Relaxed structures from a DFT study of these cases:
- Si on Al's site in CuAl (C2/m)
- Si on Cu's site in CuAl (C2/m)

They can include metastable forms and reference structures, such as a clean host or a free molecule. Learned potentials proposed many of the starting structures, and made any amorphous part.

A periodic cell (Al120Cu119Si), relaxed in r2SCAN:
240
Lattice="-8.0556 -12.1939 -5.623 -8.0556 12.1939 -5.623 15.8991 0 -5.6252" pbc="T T T"
Cu -2.335 0 -15.575
Al -0.144 0 -14.14
Al 3.8 0 -14.067
Al -2.171 -2.033 -14.041
Al -2.171 2.033 -14.041
Al 1.785 -2.059 -13.839
Al -4.185 0 -13.837
Al 1.785 2.059 -13.839
Cu 5.703 -8.105 -12.611
Cu -0.29 -6.106 -12.591
Cu 5.695 -4.058 -12.601
Cu -0.296 -2.04 -12.576
Cu -6.281 0 -12.596
Cu 5.69 0 -12.602
Cu -0.296 2.04 -12.576
Cu 5.695 4.058 -12.601
Cu -0.29 6.106 -12.591
Cu 5.703 8.105 -12.611
Cu 4.051 -6.093 -12.531
Cu -1.94 -4.068 -12.529
Cu -7.934 -2.03 -12.532
Cu 4.037 -2.028 -12.545
Cu -1.962 0 -12.494
Cu -7.934 2.03 -12.532
Cu 4.037 2.028 -12.545
Cu -1.94 4.068 -12.529
Cu 4.051 6.093 -12.531
Al 6.35 -10.089 -11.259
Al 0.413 -8.135 -11.27
Al 6.392 -6.086 -11.269
Al 0.404 -4.071 -11.264
Al -5.59 -2.03 -11.27
Al 6.389 -2.028 -11.277
Al -11.586 0 -11.274
Al -5.59 2.03 -11.27
Al 6.389 2.028 -11.277
Al 0.404 4.071 -11.264
Al 6.392 6.086 -11.269
Al 0.413 8.135 -11.27
Al 6.35 10.089 -11.259
Al 3.318 -8.13 -11.22
Al -2.681 -6.1 -11.219
Cu 1.858 -6.099 -11.244
Cu -4.135 -4.065 -11.246
Al 3.306 -4.064 -11.224
Cu -10.139 -2.03 -11.247
Al -2.689 -2.036 -11.204
Cu 1.852 -2.033 -11.245
Al -8.676 0 -11.224
Cu -4.143 0 -11.232
Al 0.4 0 -11.237
Al 3.307 0 -11.224
Cu -10.139 2.03 -11.247
Al -2.689 2.036 -11.204
Cu 1.852 2.033 -11.245
Cu -4.135 4.065 -11.246
Al 3.306 4.064 -11.224
Al -2.681 6.1 -11.219
Cu 1.858 6.099 -11.244
Al 3.318 8.13 -11.22
Cu -0.339 -6.105 -9.96
Cu -6.332 -4.058 -9.967
Cu 5.649 -4.06 -9.962
Cu -12.338 -2.024 -9.957
Cu -6.336 0 -9.958
Cu 5.652 0 -9.964
Cu -12.338 2.024 -9.957
Cu -6.332 4.058 -9.967
Cu 5.649 4.06 -9.962
Cu -0.339 6.105 -9.96
Cu 4.016 -10.171 -9.89
Cu -1.988 -8.135 -9.895
Cu 5.65 -8.105 -9.94
Cu 4 -6.091 -9.893
Cu -1.988 -4.069 -9.896
Cu -7.984 -2.03 -9.897
Cu -0.342 -2.038 -9.949
Cu 4.003 -2.031 -9.903
Cu -14.037 0 -9.895
Cu -1.993 0 -9.884
Cu -7.984 2.03 -9.897
Cu -0.342 2.038 -9.949
Cu 4.003 2.031 -9.903
Cu -1.988 4.069 -9.896
Cu 4 6.091 -9.893
Cu -1.988 8.135 -9.895
Cu 5.65 8.105 -9.94
Cu 4.016 10.171 -9.89
Al -4.077 -8.127 -8.655
Al -10.068 -6.087 -8.657
Al 1.911 -6.099 -8.651
Al -4.078 -4.06 -8.651
Al 7.901 -4.06 -8.651
Al -10.073 -2.026 -8.652
Al 1.915 -2.034 -8.656
Al 7.905 0 -8.654
Al -10.073 2.026 -8.652
Al 1.915 2.034 -8.656
Al -4.078 4.06 -8.651
Al 7.901 4.06 -8.651
Al -10.068 6.087 -8.657
Al 1.911 6.099 -8.651
Al -4.077 8.127 -8.655
Al 1.915 -10.168 -8.649
Al 7.897 -8.111 -8.641
Al -4.082 0 -8.643
Al 7.897 8.111 -8.641
Al 1.915 10.168 -8.649
Al -0.106 -8.135 -8.436
Al -6.092 -6.084 -8.445
Al 5.88 -6.084 -8.426
Al -12.082 -4.068 -8.438
Al -0.106 -4.072 -8.436
Al 11.87 -4.068 -8.433
Al -6.099 -2.03 -8.433
Al 5.887 -2.03 -8.438
Al -0.106 0 -8.436
Al -6.099 2.03 -8.433
Al 5.887 2.03 -8.438
Al -12.082 4.068 -8.438
Al -0.106 4.072 -8.436
Al 11.87 4.068 -8.433
Al -6.092 6.084 -8.445
Al 5.88 6.084 -8.426
Al -0.106 8.135 -8.436
Al -2.127 -10.168 -8.222
Al -8.109 -8.111 -8.23
Al 3.865 -8.127 -8.216
Al -2.123 -6.099 -8.22
Al 9.856 -6.087 -8.214
Al -8.113 -4.06 -8.221
Al 3.866 -4.06 -8.221
Al -2.127 -2.034 -8.215
Al 9.861 -2.026 -8.219
Al -8.117 0 -8.217
Al 3.87 0 -8.228
Al -2.127 2.034 -8.215
Al 9.861 2.026 -8.219
Al -8.113 4.06 -8.221
Al 3.866 4.06 -8.221
Al -2.123 6.099 -8.22
Al 9.856 6.087 -8.214
Al -8.109 8.111 -8.23
Al 3.865 8.127 -8.216
Al -2.127 10.168 -8.222
Cu -4.228 -10.171 -6.981
Cu 1.776 -8.135 -6.976
Cu -4.212 -6.091 -6.978
Cu 1.776 -4.069 -6.975
Cu -4.216 -2.031 -6.968
Cu 7.772 -2.03 -6.974
Cu 1.781 0 -6.988
Cu 13.825 0 -6.976
Cu -4.216 2.031 -6.968
Cu 7.772 2.03 -6.974
Cu 1.776 4.069 -6.975
Cu -4.212 6.091 -6.978
Cu 1.776 8.135 -6.976
Cu -4.228 10.171 -6.981
Cu -5.862 -8.105 -6.931
Cu 0.127 -6.105 -6.912
Cu -5.861 -4.06 -6.909
Cu 6.12 -4.058 -6.905
Cu 0.13 -2.038 -6.922
Cu 12.126 -2.024 -6.914
Cu -5.864 0 -6.907
Cu 6.124 0 -6.913
Cu 0.13 2.038 -6.922
Cu 12.126 2.024 -6.914
Cu -5.861 4.06 -6.909
Cu 6.12 4.058 -6.905
Cu 0.127 6.105 -6.912
Cu -5.862 8.105 -6.931
Al -3.53 -8.13 -5.651
Al 2.469 -6.1 -5.652
Al 2.477 -2.036 -5.667
Al 2.477 2.036 -5.667
Al 2.469 6.1 -5.652
Al -3.53 8.13 -5.651
Al -6.563 -10.089 -5.612
Cu -8.056 -8.116 -5.623
Al -0.626 -8.135 -5.601
Al -6.604 -6.086 -5.602
Cu -2.07 -6.099 -5.627
Cu -8.056 -4.056 -5.623
Al -3.519 -4.064 -5.648
Al -0.616 -4.071 -5.607
Cu 3.923 -4.065 -5.625
Al -6.601 -2.028 -5.594
Cu -2.064 -2.033 -5.626
Al 5.378 -2.03 -5.601
Cu 9.927 -2.03 -5.624
Cu -8.056 0 -5.623
Al -3.519 0 -5.648
Al -0.612 0 -5.634
Cu 3.931 0 -5.64
Al 8.464 0 -5.648
Al 11.374 0 -5.597
Al -6.601 2.028 -5.594
Cu -2.064 2.033 -5.626
Al 5.378 2.03 -5.601
Cu 9.927 2.03 -5.624
Cu -8.056 4.056 -5.623
Al -3.519 4.064 -5.648
Al -0.616 4.071 -5.607
Cu 3.923 4.065 -5.625
Al -6.604 6.086 -5.602
Cu -2.07 6.099 -5.627
Cu -8.056 8.116 -5.623
Al -0.626 8.135 -5.601
Al -6.563 10.089 -5.612
Cu 1.749 0 -4.378
Cu -5.915 -8.105 -4.26
Cu -4.263 -6.093 -4.34
Cu 0.078 -6.106 -4.28
Cu -5.907 -4.058 -4.27
Cu 1.728 -4.068 -4.342
Cu -4.249 -2.028 -4.327
Cu 0.084 -2.04 -4.295
Cu 7.722 -2.03 -4.339
Cu -5.902 0 -4.269
Cu 6.069 0 -4.275
Cu -4.249 2.028 -4.327
Cu 0.084 2.04 -4.295
Cu 7.722 2.03 -4.339
Cu -5.907 4.058 -4.27
Cu 1.728 4.068 -4.342
Cu -4.263 6.093 -4.34
Cu 0.078 6.106 -4.28
Cu -5.915 8.105 -4.26
Al -1.997 -2.059 -3.032
Al 3.972 0 -3.034
Al -1.997 2.059 -3.032
Al 1.959 -2.033 -2.83
Al -4.012 0 -2.805
Al 7.95 0 -2.813
Al 1.959 2.033 -2.83
Al -0.069 0 -2.731
Cu 2.122 0 -1.296
Si 0 0 0

A periodic cell (Al120Cu119Si), relaxed in r2SCAN:
240
Lattice="-8.0556 -12.1939 -5.623 -8.0556 12.1939 -5.623 15.8991 0 -5.6252" pbc="T T T"
Cu -0.206 0 -16.863
Cu -2.405 0 -15.578
Al -0.151 0 -14.273
Al -2.174 -2.033 -14.059
Al 3.818 0 -14.054
Al -2.174 2.033 -14.059
Al -8.169 0 -14.049
Al 1.8 -2.034 -13.842
Al -4.191 0 -13.846
Al 1.8 2.034 -13.842
Cu 5.693 -8.138 -12.607
Cu -0.293 -6.094 -12.6
Cu 5.701 -4.066 -12.601
Cu -0.29 -2.032 -12.598
Cu -6.281 0 -12.597
Cu 5.711 0 -12.592
Cu -0.29 2.032 -12.598
Cu 5.701 4.066 -12.601
Cu -0.293 6.094 -12.6
Cu 5.693 8.138 -12.607
Cu 4.049 -6.099 -12.536
Cu -1.939 -4.063 -12.533
Cu -7.93 -2.034 -12.529
Cu 4.057 -2.031 -12.532
Cu -1.935 0 -12.54
Cu -7.93 2.034 -12.529
Cu 4.057 2.031 -12.532
Cu -1.939 4.063 -12.533
Cu 4.049 6.099 -12.536
Al 6.394 -10.163 -11.266
Al 0.399 -8.128 -11.272
Al 6.379 -6.109 -11.275
Al 0.405 -4.063 -11.274
Cu 7.832 -4.095 -11.252
Al -5.581 -2.035 -11.288
Al 6.391 -2.038 -11.262
Al -11.577 0 -11.267
Cu -4.129 0 -11.262
Al 0.407 0 -11.276
Al -5.581 2.035 -11.288
Al 6.391 2.038 -11.262
Al 0.405 4.063 -11.274
Cu 7.832 4.095 -11.252
Al 6.379 6.109 -11.275
Al 0.399 8.128 -11.272
Al 6.394 10.163 -11.266
Al 3.303 -8.129 -11.23
Al -2.682 -6.097 -11.223
Cu 1.854 -6.096 -11.25
Cu -4.132 -4.065 -11.25
Al 3.308 -4.065 -11.224
Cu -10.122 -2.03 -11.238
Al -2.678 -2.032 -11.225
Cu 1.86 -2.032 -11.249
Al -8.674 0 -11.224
Al 3.31 0 -11.222
Cu 7.882 0 -11.202
Cu -10.122 2.03 -11.238
Al -2.678 2.032 -11.225
Cu 1.86 2.032 -11.249
Cu -4.132 4.065 -11.25
Al 3.308 4.065 -11.224
Al -2.682 6.097 -11.223
Cu 1.854 6.096 -11.25
Al 3.303 8.129 -11.23
Cu 5.644 -8.133 -9.965
Cu -0.34 -6.096 -9.965
Cu -6.326 -4.069 -9.967
Cu 5.643 -4.068 -9.963
Cu -12.315 -2.034 -9.955
Cu -0.336 -2.032 -9.965
Cu -6.328 0 -9.981
Cu 5.665 0 -9.958
Cu -12.315 2.034 -9.955
Cu -0.336 2.032 -9.965
Cu -6.326 4.069 -9.967
Cu 5.643 4.068 -9.963
Cu -0.34 6.096 -9.965
Cu 5.644 8.133 -9.965
Cu 3.999 -10.161 -9.899
Cu -1.989 -8.128 -9.895
Cu 3.998 -6.099 -9.899
Cu -1.984 -4.064 -9.901
Cu -7.973 -2.03 -9.893
Cu 4.004 -2.03 -9.898
Cu -13.961 0 -9.891
Cu -1.98 0 -9.907
Cu -7.973 2.03 -9.893
Cu 4.004 2.03 -9.898
Cu -1.984 4.064 -9.901
Cu 3.998 6.099 -9.899
Cu -1.989 8.128 -9.895
Cu 3.999 10.161 -9.899
Al -4.079 -8.135 -8.65
Al 7.899 -8.128 -8.653
Al -10.066 -6.097 -8.652
Al 1.909 -6.097 -8.653
Al -4.068 -4.074 -8.66
Al 7.883 -4.08 -8.659
Al 1.914 -2.033 -8.653
Al -4.077 0 -8.677
Al 1.914 2.033 -8.653
Al -4.068 4.074 -8.66
Al 7.883 4.08 -8.659
Al -10.066 6.097 -8.652
Al 1.909 6.097 -8.653
Al -4.079 8.135 -8.65
Al 7.899 8.128 -8.653
Al 1.909 -10.162 -8.645
Al -10.059 -2.028 -8.643
Al 7.85 0 -8.564
Al -10.059 2.028 -8.643
Al 1.909 10.162 -8.645
Al -6.067 -2.031 -8.47
Al -6.067 2.031 -8.47
Al -0.106 -8.129 -8.436
Al -6.092 -6.11 -8.444
Al 5.877 -6.101 -8.435
Al -12.081 -4.067 -8.433
Al -0.105 -4.065 -8.437
Al 5.868 -2.038 -8.423
Al -0.099 0 -8.441
Al 5.868 2.038 -8.423
Al -12.081 4.067 -8.433
Al -0.105 4.065 -8.437
Al -6.092 6.11 -8.444
Al 5.877 6.101 -8.435
Al -0.106 8.129 -8.436
Al -2.126 -10.162 -8.211
Al -8.108 -8.124 -8.217
Al 3.863 -8.13 -8.222
Al -2.12 -6.1 -8.221
Al 9.855 -6.089 -8.22
Al -8.109 -4.064 -8.226
Al 3.864 -4.068 -8.22
Al 9.857 -2.117 -8.159
Al -2.117 -2.031 -8.224
Al -8.094 0 -8.214
Al 3.864 0 -8.22
Al -2.117 2.031 -8.224
Al 9.857 2.117 -8.159
Al -8.109 4.064 -8.226
Al 3.864 4.068 -8.22
Al -2.12 6.1 -8.221
Al 9.855 6.089 -8.22
Al -8.108 8.124 -8.217
Al 3.863 8.13 -8.222
Al -2.126 10.162 -8.211
Cu -4.216 -10.162 -6.969
Cu 1.775 -8.127 -6.976
Cu -4.209 -6.105 -6.979
Cu 1.777 -4.064 -6.977
Cu -4.209 -2.037 -6.987
Cu 7.759 -2.026 -6.97
Cu 1.776 0 -6.976
Cu 13.772 0 -6.957
Cu -4.209 2.037 -6.987
Cu 7.759 2.026 -6.97
Cu 1.777 4.064 -6.977
Cu -4.209 6.105 -6.979
Cu 1.775 8.127 -6.976
Cu -4.216 10.162 -6.969
Cu -5.859 -8.132 -6.905
Cu 0.129 -6.097 -6.91
Cu -5.854 -4.096 -6.939
Cu 6.116 -4.064 -6.906
Cu 0.131 -2.035 -6.914
Cu 12.098 -2.026 -6.913
Cu -5.836 0 -6.883
Cu 6.087 0 -6.873
Cu 0.131 2.035 -6.914
Cu 12.098 2.026 -6.913
Cu -5.854 4.096 -6.939
Cu 6.116 4.064 -6.906
Cu 0.129 6.097 -6.91
Cu -5.859 8.132 -6.905
Al 2.47 -6.095 -5.653
Al -3.524 -4.066 -5.653
Al -6.641 -2.106 -5.717
Al -3.423 0 -5.736
Al -6.641 2.106 -5.717
Al -3.524 4.066 -5.653
Al 2.47 6.095 -5.653
Al -6.601 -10.162 -5.593
Cu -8.059 -8.135 -5.625
Al -3.518 -8.13 -5.647
Al -0.614 -8.13 -5.596
Al -6.604 -6.103 -5.6
Cu -2.067 -6.102 -5.626
Al -0.619 -4.067 -5.603
Cu 3.919 -4.065 -5.623
Cu -2.071 -2.043 -5.619
Al 2.465 -2.032 -5.649
Al 5.364 -2.035 -5.583
Cu 9.905 -2.033 -5.603
Al -0.589 0 -5.604
Cu 3.91 0 -5.611
Al 8.454 0 -5.623
Al 11.356 0 -5.593
Cu -2.071 2.043 -5.619
Al 2.465 2.032 -5.649
Al 5.364 2.035 -5.583
Cu 9.905 2.033 -5.603
Al -0.619 4.067 -5.603
Cu 3.919 4.065 -5.623
Al -6.604 6.103 -5.6
Cu -2.067 6.102 -5.626
Cu -8.059 8.135 -5.625
Al -3.518 8.13 -5.647
Al -0.614 8.13 -5.596
Al -6.601 10.162 -5.593
Cu -4.322 -1.978 -4.364
Cu -4.322 1.978 -4.364
Cu -5.909 -8.126 -4.27
Cu -4.265 -6.09 -4.342
Cu 0.077 -6.093 -4.276
Cu 1.721 -4.06 -4.345
Cu -5.918 -4.045 -4.276
Cu 0.071 -2.033 -4.271
Cu 7.709 -2.033 -4.333
Si -5.96 0 -4.297
Cu 1.725 0 -4.333
Cu 6.06 0 -4.261
Cu 0.071 2.033 -4.271
Cu 7.709 2.033 -4.333
Cu -5.918 4.045 -4.276
Cu 1.721 4.06 -4.345
Cu -4.265 6.09 -4.342
Cu 0.077 6.093 -4.276
Cu -5.909 8.126 -4.27
Al -2.015 -2.036 -3.028
Al 3.973 0 -3.018
Al -2.015 2.036 -3.028
Al -4.019 -4.065 -2.828
Al 1.956 -2.032 -2.809
Al -3.967 0 -2.801
Al 1.956 2.032 -2.809
Al -4.019 4.065 -2.828
Al -0.055 0 -2.594
Cu 2.194 0 -1.281

A periodic cell (Al120Cu119Si), relaxed in r2SCAN:
240
Lattice="-8.0556 -12.1939 -5.623 -8.0556 12.1939 -5.623 15.8991 0 -5.6252" pbc="T T T"
Cu -2.41 0.009 -15.564
Al -0.156 -0.007 -14.272
Al -2.165 2.042 -14.052
Al -2.188 -2.032 -14.031
Al 1.799 -2.032 -13.841
Al -4.191 0.019 -13.821
Al 1.797 2.032 -13.845
Cu 5.695 -8.139 -12.599
Cu -0.288 -6.094 -12.597
Cu 5.698 -4.068 -12.599
Cu -0.289 -2.032 -12.594
Cu -6.284 0 -12.592
Cu 5.698 0.003 -12.599
Cu -0.288 2.029 -12.597
Cu 5.695 4.075 -12.599
Cu -0.288 6.095 -12.599
Cu 5.667 8.195 -12.589
Cu 4.051 -6.102 -12.536
Cu -1.942 -4.066 -12.532
Cu -7.933 -2.032 -12.524
Cu 4.051 -2.032 -12.536
Cu -1.942 0.002 -12.532
Cu -7.929 2.031 -12.534
Cu 4.051 2.037 -12.536
Cu -1.937 4.069 -12.527
Cu 4.048 6.127 -12.527
Al 6.385 -10.164 -11.273
Al 0.394 -8.119 -11.269
Al 6.392 -6.098 -11.272
Al 0.406 -4.063 -11.275
Al -5.588 -2.032 -11.273
Al 6.389 -2.032 -11.275
Al -11.579 -0.001 -11.272
Al 0.406 -0.002 -11.275
Al -5.587 2.036 -11.271
Al 6.392 2.033 -11.272
Al 0.394 4.054 -11.269
Al 6.385 6.1 -11.273
Al 0.399 8.124 -11.269
Al 3.308 -8.123 -11.227
Cu 7.842 -8.127 -11.247
Al -2.684 -6.1 -11.222
Cu 1.855 -6.091 -11.247
Cu -4.136 -4.066 -11.243
Al 3.312 -4.064 -11.224
Cu -10.127 -2.032 -11.244
Al -2.683 -2.032 -11.213
Cu 1.86 -2.032 -11.248
Al -8.675 0 -11.221
Cu -4.136 0.002 -11.243
Al 3.312 -0.001 -11.224
Cu -10.124 2.03 -11.248
Al -2.684 2.036 -11.222
Cu 1.855 2.027 -11.247
Cu -4.135 4.067 -11.243
Al 3.308 4.058 -11.227
Cu 7.842 4.062 -11.247
Al -2.68 6.099 -11.22
Cu 1.844 6.065 -11.246
Al 6.487 10.162 -11.162
Al 3.258 8.052 -11.107
Cu 5.65 -8.124 -9.96
Cu -0.341 -6.094 -9.959
Cu -6.333 -4.067 -9.965
Cu 5.651 -4.065 -9.964
Cu -12.317 -2.032 -9.956
Cu -0.332 -2.032 -9.964
Cu -6.333 0.002 -9.965
Cu 5.651 0.001 -9.964
Cu -12.319 2.032 -9.962
Cu -0.341 2.029 -9.959
Cu -6.334 4.069 -9.963
Cu 5.65 4.06 -9.96
Cu -0.342 6.094 -9.958
Cu 4.003 -10.125 -9.872
Cu -1.99 -8.13 -9.894
Cu 4 -6.094 -9.895
Cu -1.985 -4.067 -9.904
Cu -7.98 -2.032 -9.898
Cu 4.008 -2.032 -9.897
Cu -13.967 0.001 -9.894
Cu -1.985 0.003 -9.904
Cu -7.978 2.032 -9.897
Cu 4 2.029 -9.895
Cu -1.99 4.065 -9.894
Cu 4.003 6.06 -9.872
Cu -1.987 8.131 -9.894
Cu 5.646 8.12 -9.942
Cu 4.001 10.162 -9.908
Al -4.081 -8.133 -8.652
Al 7.9 -8.129 -8.651
Al -10.066 -6.101 -8.652
Al -4.079 -4.071 -8.66
Al 7.896 -4.081 -8.655
Al 1.92 -2.032 -8.656
Al -4.079 0.006 -8.66
Al 7.896 0.016 -8.655
Al -10.066 2.036 -8.652
Al -4.081 4.068 -8.652
Al 7.9 4.065 -8.651
Al -4.079 8.132 -8.652
Al 1.908 -10.154 -8.646
Al 1.91 -6.096 -8.65
Al -10.065 -2.032 -8.649
Al 1.91 2.031 -8.65
Al -10.073 6.087 -8.649
Al 1.908 6.089 -8.646
Al 7.899 8.136 -8.649
Al 1.907 10.162 -8.635
Al -0.11 -8.126 -8.431
Al -6.097 -6.099 -8.438
Al 5.882 -6.095 -8.434
Al -12.083 -4.067 -8.435
Al -0.102 -4.064 -8.44
Al -6.094 -2.032 -8.448
Al 5.896 -2.032 -8.437
Al -12.083 0.003 -8.435
Al -0.102 -0.001 -8.44
Al -6.097 2.034 -8.438
Al 5.882 2.031 -8.434
Al -12.086 4.073 -8.436
Al -0.11 4.061 -8.431
Al -6.095 6.097 -8.437
Al 5.89 6.087 -8.429
Al -0.106 8.134 -8.436
Al -0.106 12.189 -8.436
Al 9.846 -2.032 -8.288
Al -2.126 -10.165 -8.219
Al -8.111 -8.128 -8.216
Al 3.867 -8.116 -8.211
Al -2.124 -6.097 -8.221
Al 9.855 -6.103 -8.226
Al -8.112 -4.063 -8.22
Al 3.871 -4.061 -8.22
Al -2.123 -2.032 -8.246
Al -8.112 -0.002 -8.22
Al 3.871 -0.004 -8.22
Al -2.124 2.032 -8.221
Al 9.855 2.038 -8.226
Al -8.111 4.063 -8.216
Al 3.867 4.052 -8.211
Al -2.126 6.1 -8.219
Al 9.853 6.097 -8.222
Al -8.122 8.138 -8.222
Al 3.865 8.111 -8.198
Al -2.123 10.162 -8.219
Cu -4.216 -10.165 -6.974
Cu 1.773 -8.124 -6.971
Cu -4.213 -6.105 -6.983
Cu 1.78 -4.064 -6.975
Cu -4.212 -2.032 -6.997
Cu 7.793 -2.032 -6.983
Cu 13.723 -0.065 -6.966
Cu 1.78 -0.001 -6.975
Cu -4.213 2.041 -6.983
Cu 7.768 2.034 -6.976
Cu 1.773 4.06 -6.971
Cu -4.216 6.101 -6.974
Cu 1.772 8.129 -6.969
Cu -4.213 10.162 -6.976
Cu -5.863 -8.131 -6.908
Cu 0.128 -6.095 -6.905
Cu -5.858 -4.067 -6.913
Cu 6.127 -4.06 -6.907
Cu 0.138 -2.032 -6.927
Cu -5.858 0.002 -6.913
Cu 6.127 -0.005 -6.907
Cu 0.128 2.031 -6.905
Cu 12.103 2.002 -6.904
Cu -5.863 4.066 -6.908
Cu 6.118 4.061 -6.904
Cu 0.127 6.098 -6.911
Cu -5.869 8.128 -6.914
Si 12.095 -2.032 -6.8
Al -3.518 -8.134 -5.651
Al -3.51 -4.071 -5.689
Cu -2.056 -2.032 -5.677
Al 2.476 -2.032 -5.651
Al -3.51 0.006 -5.689
Al -3.518 4.069 -5.651
Al -6.608 -10.16 -5.599
Al -0.616 -8.129 -5.595
Al -6.603 -6.096 -5.599
Cu -2.068 -6.097 -5.622
Al 2.47 -6.093 -5.647
Cu -8.054 -4.063 -5.624
Al -0.61 -4.064 -5.607
Cu 3.927 -4.064 -5.626
Al -6.612 -2.032 -5.637
Al 5.377 -2.032 -5.598
Cu 9.941 -2.032 -5.645
Cu -8.054 -0.001 -5.624
Al -0.61 -0.001 -5.607
Cu 3.927 -0.001 -5.626
Al 8.454 0.006 -5.646
Al -6.603 2.031 -5.599
Cu -2.068 2.033 -5.622
Al 2.47 2.028 -5.647
Al 5.375 2.03 -5.597
Cu 9.899 2.064 -5.623
Al -0.616 4.064 -5.595
Cu 3.92 4.062 -5.62
Al -6.608 6.096 -5.599
Cu -2.068 6.099 -5.625
Al 2.468 6.094 -5.648
Cu -8.061 8.121 -5.63
Al -3.523 8.131 -5.649
Al -0.619 8.129 -5.598
Al -6.576 10.162 -5.603
Al 11.314 0.077 -5.484
Cu -4.265 -6.101 -4.356
Cu -4.259 -2.032 -4.412
Cu -4.265 2.037 -4.356
Cu -5.911 -8.132 -4.274
Cu 0.069 -6.089 -4.264
Cu -5.909 -4.056 -4.27
Cu 1.728 -4.064 -4.337
Cu 0.096 -2.032 -4.297
Cu 7.72 -2.032 -4.341
Cu -5.909 -0.009 -4.27
Cu 1.728 -0.001 -4.337
Cu 6.068 -0.002 -4.271
Cu 0.069 2.024 -4.264
Cu 7.713 2.035 -4.335
Cu -5.911 4.068 -4.274
Cu 1.722 4.06 -4.34
Cu -4.263 6.097 -4.339
Cu 0.078 6.097 -4.274
Cu -5.911 8.128 -4.271
Al -2.015 -2.032 -3.118
Al 3.977 -0.003 -3.029
Al -2.017 2.042 -3.026
Al -4.014 -4.069 -2.853
Al -4.014 0.005 -2.853
Al 1.962 -2.032 -2.815
Al 1.96 2.032 -2.814
Al -4.03 4.057 -2.813
Al -0.067 -0.009 -2.599
Cu 2.186 0.001 -1.291
Cu -0.006 0.008 -0.007
